Relaxed crystal structures

LuScN2 (R-3m), relaxed in PBE0:
{"group": "R-3m", "cell": {"a": 3.272, "c": 16.02}, "sites": [["Lu", "3a", 0, 0, 0], ["Sc", "3b", 0, 0, 0.5], ["N", "6c", 0, 0, 0.2467]]}
